Relaxed crystal structures

NiPd4 (I4/mmm), relaxed in r2SCAN:
{"group": "I4/mmm", "cell": {"a": 2.746, "c": 18.782}, "sites": [["Ni", "2a", 0, 0, 0], ["Pd", "4e", 0, 0, 0.1968], ["Pd", "4e", 0, 0, 0.4103]]}

GdP5 (P21/m), relaxed in r2SCAN:
{"group": "P2_1/m", "cell": {"a": 4.987, "b": 9.468, "c": 5.395, "beta": 102.36}, "sites": [["Gd", "2e", 0.0059, 0.25, 0.3493], ["P", "2e", 0.2844, 0.25, 0.898], ["P", "4f", 0.2897, 0.5298, 0.4025], ["P", "4f", 0.3844, 0.5914, 0.0454]]}

Mn2Se3 (C2/m), relaxed in r2SCAN:
{"group": "C2/m", "cell": {"a": 6.409, "b": 11.076, "c": 6.491, "beta": 110.16}, "sites": [["Mn", "2a", 0, 0, 0], ["Mn", "2d", 0, 0.5, 0.5], ["Mn", "4g", 0, 0.3404, 0], ["Se", "4i", 0.2589, 0, 0.7425], ["Se", "8j", 0.2502, 0.3384, 0.7721]]}

Mn2Se3 (R-3), relaxed in r2SCAN:
{"group": "R-3", "cell": {"a": 6.411, "c": 18.064}, "sites": [["Mn", "3a", 0, 0, 0], ["Mn", "3b", 0, 0, 0.5], ["Mn", "6c", 0, 0, 0.3269], ["Se", "18f", 0.3372, -0.0061, 0.2538]]}
